Relaxed crystal structures

KMg2FeAlSi3O12 (P1), relaxed in r2SCAN:
{"group": "P1", "cell": {"a": 5.23, "b": 5.266, "c": 10.208, "alpha": 86, "beta": 81.1, "gamma": 60.66}, "sites": [["K", "1a", 0.0044, 0.0034, -0.0114], ["Mg", "1a", 0.1658, 0.6838, 0.4693], ["Mg", "1a", 0.8437, 0.3294, 0.4684], ["Fe", "1a", 0.4974, 0.0034, 0.4675], ["Al", "1a", 0.6029, 0.6788, 0.1964], ["Si", "1a", 0.2696, 0.3399, 0.193], ["Si", "1a", 0.4107, 0.3325, 0.7441], ["Si", "1a", 0.7464, 0.668, 0.7444], ["O", "1a", 0.0604, 0.5057, 0.8051], ["O", "1a", 0.1786, 0.0116, 0.564], ["O", "1a", 0.2119, 0.3388, 0.3587], ["O", "1a", 0.371, 0.5763, 0.1408], ["O", "1a", 0.4633, 0.3349, 0.584], ["O", "1a", 0.5164, 0.0222, 0.136], ["O", "1a", 0.5413, 0.6797, 0.372], ["O", "1a", 0.5577, 0.0014, 0.8026], ["O", "1a", 0.5647, 0.4971, 0.803], ["O", "1a", 0.8068, 0.6644, 0.5853], ["O", "1a", 0.8186, 0.0041, 0.3847], ["O", "1a", 0.9636, 0.4276, 0.1388]]}

MgMnTi2O6 (R3), relaxed in r2SCAN:
{"group": "R3", "cell": {"a": 5.089, "c": 13.996}, "sites": [["Mg", "3a", 0, 0, 0], ["Mn", "3a", 0, 0, 0.2863], ["Ti", "3a", 0, 0, 0.4991], ["Ti", "3a", 0, 0, 0.7899], ["O", "9b", 0.0157, 0.6493, 0.0669], ["O", "9b", 0.0473, 0.3507, 0.5587]]}

MgNiGe2O6 (C2/c), relaxed in r2SCAN:
{"group": "C2/c", "cell": {"a": 9.594, "b": 8.877, "c": 5.151, "beta": 100.57}, "sites": [["Mg", "4e", 0, 0.2334, 0.25], ["Ni", "4e", 0, 0.5909, 0.25], ["Ge", "8f", 0.1988, 0.0951, 0.7946], ["O", "8f", 0.1156, 0.4096, 0.1294], ["O", "8f", 0.117, 0.245, 0.6181], ["O", "8f", 0.1376, 0.0711, 0.1036]]}

MgNiGe2O6 (R3), relaxed in r2SCAN:
{"group": "R3", "cell": {"a": 4.933, "c": 13.736}, "sites": [["Mg", "3a", 0, 0, 0.359], ["Ni", "3a", 0, 0, 0.6471], ["Ge", "3a", 0, 0, 0.1555], ["Ge", "3a", 0, 0, 0.849], ["O", "9b", 0.3149, 0.0222, 0.2463], ["O", "9b", 0.6851, 0.9778, 0.7582]]}

Mg2NiTa2O8 (C2/c), relaxed in r2SCAN:
{"group": "C2/c", "cell": {"a": 18.735, "b": 5.903, "c": 5.126, "beta": 89.81}, "sites": [["Mg", "8f", 0.2282, 0.1425, 0.2459], ["Ni", "4e", 0, 0.1413, 0.25], ["Ta", "8f", 0.1142, 0.3334, 0.7456], ["O", "8f", 0.0578, 0.1207, 0.5851], ["O", "8f", 0.069, 0.3869, 0.0845], ["O", "8f", 0.1858, 0.3974, 0.4562], ["O", "8f", 0.1906, 0.145, 0.883]]}

Mg2NiTa2O8 (C2/m), relaxed in r2SCAN:
{"group": "C2/m", "cell": {"a": 9.67, "b": 6.045, "c": 5.083, "beta": 97.57}, "sites": [["Mg", "4i", 0.7159, 0, 0.55], ["Ni", "2c", 0, 0, 0.5], ["Ta", "4g", 0, 0.2516, 0], ["O", "8j", 0.1256, 0.2325, 0.3396], ["O", "4i", 0.1076, 0, 0.8645], ["O", "4i", 0.603, 0, 0.8594]]}
